Relaxed surfaces of Sr5Pb3F (I4/mcm)

Miller indices refer to the conventional cell with roughly a = 8.7 Å, c = 16.1 Å. A slab's termination, or an adsorbate's site, needn't be the most stable one. Unless it was free, the lattice is the bulk crystal's, which may come from another functional.

A (001) slab (4 F, 12 Pb and 20 Sr atoms, net moment 3.7 μB), relaxed in r2SCAN with the first 18 atoms held:
36
Lattice="8.6871 0 0 0 8.6871 0 0 0 31.5233" pbc="T T F"
Sr 0 0 13.304
Pb 3.249 1.094 13.304
Pb 7.593 3.249 13.304
Sr 4.344 4.344 13.304
Pb 1.094 5.438 13.304
Pb 5.438 7.593 13.304
Sr 5.729 1.385 15.762
Sr 1.385 2.959 15.762
Sr 7.302 5.729 15.762
Sr 2.959 7.302 15.762
Pb 0 0 17.335
F 4.344 0 17.335
F 0 4.344 17.335
Pb 4.344 4.344 17.335
Sr 2.959 1.385 18.908
Sr 7.302 2.959 18.908
Sr 1.385 5.729 18.908
Sr 5.729 7.302 18.908
Sr 1.233 5.615 8.01
Sr 5.576 7.415 8.01
F 4.39 0.065 9.439
F 0.046 4.279 9.439
Pb 4.197 4.596 9.422
Pb 8.54 8.435 9.422
Sr 5.756 1.585 10.711
Sr 1.413 2.758 10.711
Sr 7.263 5.596 10.897
Sr 2.919 7.435 10.897
Sr 4.312 4.467 21.163
Sr 8.655 8.564 21.163
Pb 5.489 1.155 21.423
Pb 1.145 3.189 21.423
Pb 7.591 5.394 21.382
Pb 3.248 7.637 21.382
Sr 2.951 1.362 23.517
Sr 7.294 2.982 23.517

A (112) slab (6 F, 18 Pb and 30 Sr atoms, net moment 0.1 μB), relaxed in r2SCAN:
54
Lattice="10.1352 0 0 0 12.2854 0 0 0 30.0579" pbc="T T F"
F 4.898 2.97 7.951
Sr 0.362 6.123 8.117
Sr 2.564 2.708 8.464
Pb 9.113 3.11 8.719
Sr 6.062 5.001 8.741
Sr 6.233 1.083 8.788
Pb 8.266 7.71 9.975
Pb 3.105 6.169 10.101
Pb 8.271 10.771 10.063
Sr 5.164 9.21 10.247
Sr 1.285 9.442 10.203
Pb 3.333 12.272 10.36
Pb 7.371 3.1 11.32
Sr 0.103 1.11 11.522
Sr 0.068 5.001 11.73
Sr 3.811 3.111 12.041
Sr 6.4 0.031 12.58
F 1.342 3.062 12.588
Sr 6.482 6.159 12.593
F 1.339 9.248 12.627
Sr 9.027 9.229 13.205
Sr 2.623 7.276 13.565
Sr 2.618 11.206 13.638
Pb 5.499 9.21 13.761
Sr 7.682 3.055 14.947
Pb 9.618 0.005 15.029
Pb 4.551 1.551 15.029
Pb 4.551 4.68 15.029
Pb 9.618 6.164 15.029
Sr 1.42 3.055 15.111
Pb 3.603 9.21 16.297
Sr 6.484 11.206 16.42
Sr 6.479 7.276 16.493
Sr 0.075 9.229 16.853
F 7.762 9.248 17.431
Sr 2.701 0.031 17.478
F 7.76 3.062 17.47
Sr 2.62 6.159 17.465
Sr 5.291 3.111 18.017
Sr 9.033 5.001 18.328
Sr 8.999 1.11 18.536
Pb 1.731 3.1 18.738
Pb 5.769 12.272 19.698
Sr 3.938 9.21 19.811
Sr 7.816 9.442 19.855
Pb 5.996 6.169 19.957
Pb 0.831 10.771 19.995
Pb 0.836 7.71 20.083
Sr 2.869 1.083 21.27
Pb 10.124 3.11 21.339
Sr 3.039 5.001 21.317
Sr 6.537 2.708 21.594
Sr 8.739 6.123 21.94
F 4.203 2.97 22.107

A (102) slab (8 F, 24 Pb and 40 Sr atoms, net moment 6.4 μB), relaxed in r2SCAN:
72
Lattice="8.6871 0 0 0 23.7028 0 0 0 25.9824" pbc="T T F"
Pb 3.132 6.242 7.791
Pb 5.556 18.093 7.791
Sr 3.055 2.709 7.948
Sr 5.632 14.56 7.948
Sr 1.665 9.504 8.377
Sr 7.022 21.355 8.377
F 0.347 11.462 8.653
F 8.34 23.313 8.653
Sr 8.643 5.708 8.788
Sr 0.044 17.559 8.788
Sr 7.064 1.648 8.877
Pb 4.395 11.494 8.95
Sr 1.623 13.499 8.877
Pb 4.293 23.346 8.95
Pb 5.434 4.76 9.198
Pb 3.254 16.611 9.198
Sr 5.524 8.24 9.487
Sr 3.163 20.092 9.487
Pb 1.031 3.137 10.636
Sr 7.451 11.494 10.562
Pb 7.656 14.988 10.636
Sr 1.236 23.345 10.562
Sr 2.97 6.086 11.352
Pb 0.01 8.213 11.354
Sr 5.717 17.938 11.352
Pb 8.677 20.064 11.354
Sr 4.306 2.286 11.572
F 4.316 8.179 11.617
Sr 4.381 14.137 11.572
F 4.371 20.03 11.617
Sr 2.952 10.327 11.878
Sr 5.735 22.179 11.878
Pb 7.528 1.523 12.285
Sr 7.245 4.949 12.336
Pb 1.159 13.375 12.285
Sr 1.442 16.8 12.336
Sr 5.786 8.319 13.647
Sr 2.901 20.17 13.647
Pb 5.503 11.744 13.698
Pb 3.184 23.595 13.698
Sr 1.392 2.94 14.104
Sr 7.295 14.791 14.104
F 0.027 5.089 14.365
Sr 0.038 10.982 14.41
F 8.66 16.94 14.365
Sr 8.649 22.833 14.41
Pb 4.333 5.055 14.628
Sr 1.373 7.181 14.631
Pb 4.354 16.906 14.628
Sr 7.314 19.033 14.631
Pb 3.312 10.131 15.347
Pb 5.375 21.982 15.347
Sr 5.58 1.774 15.42
Sr 3.107 13.625 15.42
Sr 7.507 5.027 16.495
Sr 1.18 16.878 16.495
Pb 7.597 8.508 16.784
Pb 1.09 20.359 16.784
Pb 8.636 1.773 17.033
Pb 0.051 13.625 17.033
Sr 5.966 11.619 17.106
Sr 2.721 23.471 17.106
Sr 4.388 7.56 17.194
Sr 4.299 19.411 17.194
F 3.997 1.805 17.33
F 4.69 13.657 17.33
Sr 2.678 3.764 17.605
Sr 6.009 15.615 17.605
Sr 1.288 10.558 18.034
Sr 7.399 22.41 18.034
Pb 1.212 7.025 18.192
Pb 7.475 18.877 18.192

A (100) slab (6 F, 18 Pb and 30 Sr atoms, net moment 5.3 μB), relaxed in r2SCAN:
54
Lattice="8.6871 0 0 0 16.1233 0 0 0 26.857" pbc="T T F"
Pb 5.107 0 7.8
Pb 3.58 8.062 7.8
Sr 2.734 2.626 7.934
Sr 5.953 5.436 7.934
Sr 5.953 10.687 7.934
Sr 2.734 13.498 7.934
Sr 8.422 0 9.005
Sr 0.266 8.062 9.005
F 4.344 4.031 9.067
F 4.344 12.092 9.067
Pb 0 4.031 9.234
Pb 0 12.092 9.234
Pb 3.06 0 10.111
Pb 5.627 8.062 10.111
Sr 5.685 2.395 10.538
Sr 3.002 5.667 10.538
Sr 3.002 10.456 10.538
Sr 5.685 13.729 10.538
Sr 1.358 2.423 12.06
Sr 7.329 5.638 12.06
Sr 7.329 10.485 12.06
Sr 1.358 13.7 12.06
Pb 7.563 0 12.3
Pb 1.124 8.062 12.3
Sr 4.344 0 13.429
F 0 4.031 13.429
Pb 4.344 4.031 13.429
Sr 4.344 8.062 13.429
F 0 12.092 13.429
Pb 4.344 12.092 13.429
Pb 1.124 0 14.557
Pb 7.563 8.062 14.557
Sr 7.329 2.423 14.797
Sr 1.358 5.638 14.797
Sr 1.358 10.485 14.797
Sr 7.329 13.7 14.797
Sr 3.002 2.395 16.319
Sr 5.685 5.667 16.319
Sr 5.685 10.456 16.319
Sr 3.002 13.729 16.319
Pb 5.627 0 16.746
Pb 3.06 8.062 16.746
Pb 0 4.031 17.623
Pb 0 12.092 17.623
F 4.344 4.031 17.79
F 4.344 12.092 17.79
Sr 0.266 0 17.852
Sr 8.422 8.062 17.852
Sr 5.953 2.626 18.923
Sr 2.734 5.436 18.923
Sr 2.734 10.687 18.923
Sr 5.953 13.498 18.923
Pb 3.58 0 19.057
Pb 5.107 8.062 19.057

A (312) slab (8 F, 24 Pb and 40 Sr atoms, net moment 9.4 μB), relaxed in r2SCAN with the first 30 atoms held:
72
Lattice="10.1352 0 0 -4.7565 23.0844 0 0 0 25.8011" pbc="T T F"
Pb 3.613 5.612 10.955
Sr 2.596 2.267 11.166
Sr 0.06 6.127 11.279
Sr 6.412 0.867 11.6
F 7.757 6.639 11.6
Pb 0.828 9.53 11.59
Sr -1.034 12.41 11.6
Pb -2.895 15.289 11.61
F 0.311 18.181 11.6
Sr -2.127 18.693 11.922
Sr 5.472 22.552 12.035
Pb 4.455 19.207 12.246
Sr 6.506 4.789 12.751
Pb -0.517 2.936 12.901
Sr 3.97 8.649 12.864
Sr 7.821 8.765 12.937
Pb 2.173 14.478 12.901
Sr 5.285 12.625 13.05
Pb 2.579 21.291 13.556
Sr 1.562 17.946 13.766
Sr -0.973 21.806 13.879
Pb 4.551 2.125 14.191
Sr 2.689 5.004 14.201
Pb 0.828 7.883 14.211
F 4.034 10.775 14.201
Sr 5.379 16.546 14.201
F -3.412 22.317 14.201
Sr 1.596 11.287 14.522
Sr -0.94 15.147 14.635
Pb -1.957 11.801 14.846
Sr 2.452 4.47 8.027
Pb -0.182 6.648 7.993
Sr 5.021 0.388 8.136
Pb -0.127 13.047 8.387
Sr -1.218 9.839 8.652
Sr 6.509 13.448 8.734
Pb -2.879 16.969 8.963
Sr 5.942 20.268 9.011
Pb 3.417 22.555 9.021
F 1.269 2.782 9.112
Sr 2.824 8.438 9.093
F 4.243 14.075 9.204
Sr 9.013 2.853 9.291
Pb 5.49 3.507 9.412
Sr 6.626 6.752 9.439
Sr 2.776 12.408 10.097
Pb 5.801 10.279 10.238
Sr 0.124 15.949 10.379
Sr 4.238 16.14 10.459
Sr 1.448 20.132 10.482
Pb -1.524 21.916 10.488
Sr 7.553 1.274 15.342
Pb -1.576 18.582 15.313
Sr 5.587 20.366 15.319
Sr 1.532 1.465 15.422
Pb 5.99 7.135 15.563
Sr 9.015 5.006 15.704
Sr 5.165 10.662 16.362
Pb 6.301 13.907 16.389
Sr 2.778 14.561 16.51
F 7.548 3.338 16.597
Sr -1.168 8.976 16.708
F 0.387 14.631 16.689
Pb 4.534 0.445 16.838
Pb 3.618 17.943 16.78
Sr 1.092 20.23 16.79
Sr 5.282 3.966 17.067
Sr 2.874 7.575 17.149
Pb 1.783 4.366 17.414
Sr -3.365 17.025 17.665
Pb 1.838 10.765 17.808
Sr -0.796 12.944 17.774

A (211) slab (6 F, 18 Pb and 30 Sr atoms, net moment 5 μB), relaxed in r2SCAN with the first 21 atoms held:
54
Lattice="10.1352 0 0 -1.0336 15.8929 0 0 0 26.2694" pbc="T T F"
Pb 8.274 0.468 11.016
Pb 5.489 4.437 11.001
Sr 9.102 13.519 11.477
Pb 0.828 10.677 11.938
Pb 3.613 6.707 11.953
Sr 0.06 7.268 12.187
F 7.757 7.825 12.421
Pb 2.173 15.772 12.421
Sr 2.596 3.442 12.708
Sr 5.285 13.968 12.872
Sr 3.97 10.015 13.339
Sr 6.412 2.132 13.365
Sr 7.821 10.142 13.392
Sr 6.506 6.189 13.859
Sr 0.093 0.823 14.023
Pb 9.618 4.385 14.31
F 4.034 12.332 14.31
Sr 1.596 12.889 14.543
Pb 0.828 9.48 14.793
Pb 8.178 13.45 14.778
Sr 2.689 6.638 15.254
Sr 7.507 4.798 7.737
Pb 8.32 1.597 8.105
Pb -0.087 13.45 8.236
Sr 6.539 14.061 8.5
Pb -0.426 6.996 8.842
F 4.26 14.747 8.865
Sr 8.905 10.364 8.989
Sr 2.316 5.073 9.24
Sr 2.674 9.135 9.621
Sr 1.157 0.835 9.658
Sr 5.287 1.107 9.734
Sr 2.8 13.219 9.998
Sr 6.51 7.73 10.366
F 1.343 3.258 10.504
Pb 5.798 11.194 10.506
Sr 9.043 3.788 10.939
Pb 4.479 3.81 15.67
Pb 6.362 15.809 15.983
Sr 3.938 0.406 16.147
Pb 6.025 9.063 16.204
F 1.434 0.896 16.327
Sr 5.176 12.573 16.464
Sr 9.217 6.892 16.677
Sr 1.304 3.283 16.861
Sr 7.385 3.204 17.047
Sr 8.963 11.014 17.041
Sr -0.777 15.041 17.527
Sr 2.823 9.637 17.688
F 7.694 5.465 17.877
Pb 1.862 12.926 17.878
Sr 5.594 6.52 18.28
Pb 2.119 6.221 18.602
Pb 3.988 3.62 18.78

A (301) slab (8 F, 24 Pb and 40 Sr atoms, net moment 6.7 μB), relaxed in r2SCAN with the first 30 atoms held:
72
Lattice="8.6871 0 0 -4.3435 24.5719 0 0 0 28.2499" pbc="T T F"
Sr 2.959 10.109 12
Pb 3.249 23.998 11.975
Sr 1.385 1.896 12.123
Pb 0 19.837 12.34
F 4.344 19.837 12.34
Sr 5.729 13.206 12.556
Sr 7.302 4.993 12.68
Pb 3.249 15.676 12.704
Sr 0 23.804 13.052
Pb 1.094 7.36 13.4
Sr -2.959 18.043 13.425
Sr -1.385 9.831 13.548
F 0 3.2 13.765
Pb 4.344 3.2 13.765
Sr 2.959 21.14 13.981
Sr 1.385 12.928 14.105
Pb -3.249 23.611 14.129
Sr 4.344 7.167 14.477
Sr 7.302 1.406 14.85
Pb -1.094 15.295 14.825
Sr 1.385 17.765 14.973
F 0 11.134 15.19
Pb 4.344 11.134 15.19
Sr 1.385 4.503 15.406
Sr -1.385 20.862 15.53
Pb -1.094 6.973 15.554
Sr 4.344 15.102 15.902
Sr 1.385 9.341 16.275
Pb 1.094 23.23 16.25
Sr 2.959 1.128 16.399
Pb 5.228 0.431 7.678
Sr 2.793 2.863 8.104
Sr 5.942 5.588 8.614
Sr 8.47 0.477 8.794
Pb 3.568 8.187 8.945
F 4.34 4.03 9.537
Sr 5.961 10.701 9.493
Pb 0.001 3.988 9.639
Sr 1.13 22.22 9.824
Pb -1.339 24.447 9.766
Sr 2.772 13.551 10.009
Sr 0.264 7.915 10.134
Pb 5.207 16.031 10.318
Sr 5.625 2.158 10.719
F 4.352 11.913 10.851
Sr 2.874 18.5 10.961
Pb 0.018 11.906 11.051
Sr 2.993 5.384 11.221
Pb 5.623 7.787 11.24
Sr -2.817 21.665 11.341
Sr -0.223 15.864 11.592
Pb 4.378 19.094 16.492
F 0.018 19.069 16.687
Sr -1.269 12.393 16.842
Sr 5.68 4.31 16.928
Pb 0.997 15.03 17.215
Sr 4.565 23.053 17.355
Sr -1.519 17.395 17.526
Pb 3.049 6.559 17.722
Pb -0.022 2.449 17.905
Sr 5.59 9.095 17.868
Sr 1.607 20.304 18.026
F 4.324 2.429 18.089
Sr 2.718 12.131 18.372
Pb -0.81 22.807 18.643
Sr -0.284 6.392 18.826
Sr 5.925 0.822 18.925
Pb -0.031 10.032 19.229
F 4.057 10.375 19.34
Sr 2.712 3.613 19.457
Pb 5.093 6.124 19.991
Sr 2.833 8.69 20.428

A (310) slab (8 F, 24 Pb and 40 Sr atoms, net moment 8.8 μB), relaxed in r2SCAN with the first 25 atoms held:
72
Lattice="15.9265 0 0 -7.7653 13.9052 0 0 0 27.0804" pbc="T T F"
Sr -2.331 7.866 11.507
Sr 0.157 12.105 11.507
Sr 3.939 0.537 11.626
Sr 9.613 10.204 11.626
Pb 6.459 5.557 11.81
F 3.225 2.781 12.502
F 7.306 9.734 12.502
Pb 4.072 6.958 13.194
Sr 0.918 2.311 13.378
Sr 6.591 11.977 13.378
Sr 10.373 0.41 13.497
Sr 12.861 4.649 13.497
Pb 6.779 0.695 13.876
Sr 8.819 4.172 13.876
Pb 10.859 7.648 13.876
Pb -0.07 9.389 13.865
Sr -3.027 11.124 13.876
Pb -5.984 12.86 13.886
Sr 4.777 3.694 14.254
Sr 7.265 7.933 14.254
Sr 0.794 6.032 14.373
Sr 3.282 10.271 14.373
Pb 13.566 1.385 14.557
F -1.513 5.562 15.249
F 2.567 12.515 15.249
Pb 13.766 1.268 7.802
Sr -4.212 8.696 8.145
Sr -1.485 13.343 8.145
Pb 9.606 3.71 8.335
Sr 6.678 5.428 8.293
Sr -5.591 12.629 8.352
Pb 4.299 2.109 8.572
Pb 8.415 9.124 8.572
Sr 0.789 2.515 8.846
Pb -0.87 9.858 8.785
Sr 6.35 11.99 8.846
Sr 10.483 0.392 9.015
Sr 12.93 4.562 9.015
F 8.046 0.006 9.678
F 12.079 6.877 9.678
Pb -3.143 11.192 10.305
Sr 7.312 2.288 10.698
Sr 9.729 6.406 10.698
Sr 3.301 4.551 10.863
Sr 5.797 8.804 10.863
Sr 1.61 8.403 11.032
Pb -7.238 13.596 11.046
Sr 13.558 1.39 11.185
Pb 10.628 3.11 11.203
Pb -0.27 4.94 11.184
Pb 3.717 11.733 11.184
Sr -2.255 7.896 15.968
Sr 0.168 12.024 15.968
Sr 4.23 0.356 16.242
Sr 9.913 10.039 16.242
Pb 11.214 2.766 16.297
Pb 2.001 3.262 16.527
Pb 6.288 10.568 16.527
Pb 6.818 5.346 16.582
Sr 3.925 7.044 16.605
Sr -7.663 13.845 16.563
Pb 0.984 8.77 16.705
Sr -1.353 3.72 16.844
Sr 4.253 13.272 16.844
Sr 7.864 2.164 17.139
Sr 10.106 5.985 17.139
Pb -2.879 11.037 17.299
F 5.616 1.58 17.808
F 9.52 8.232 17.808
Sr 4.587 3.498 18.644
Sr 7.344 8.195 18.644
Pb 7.595 4.89 19.546
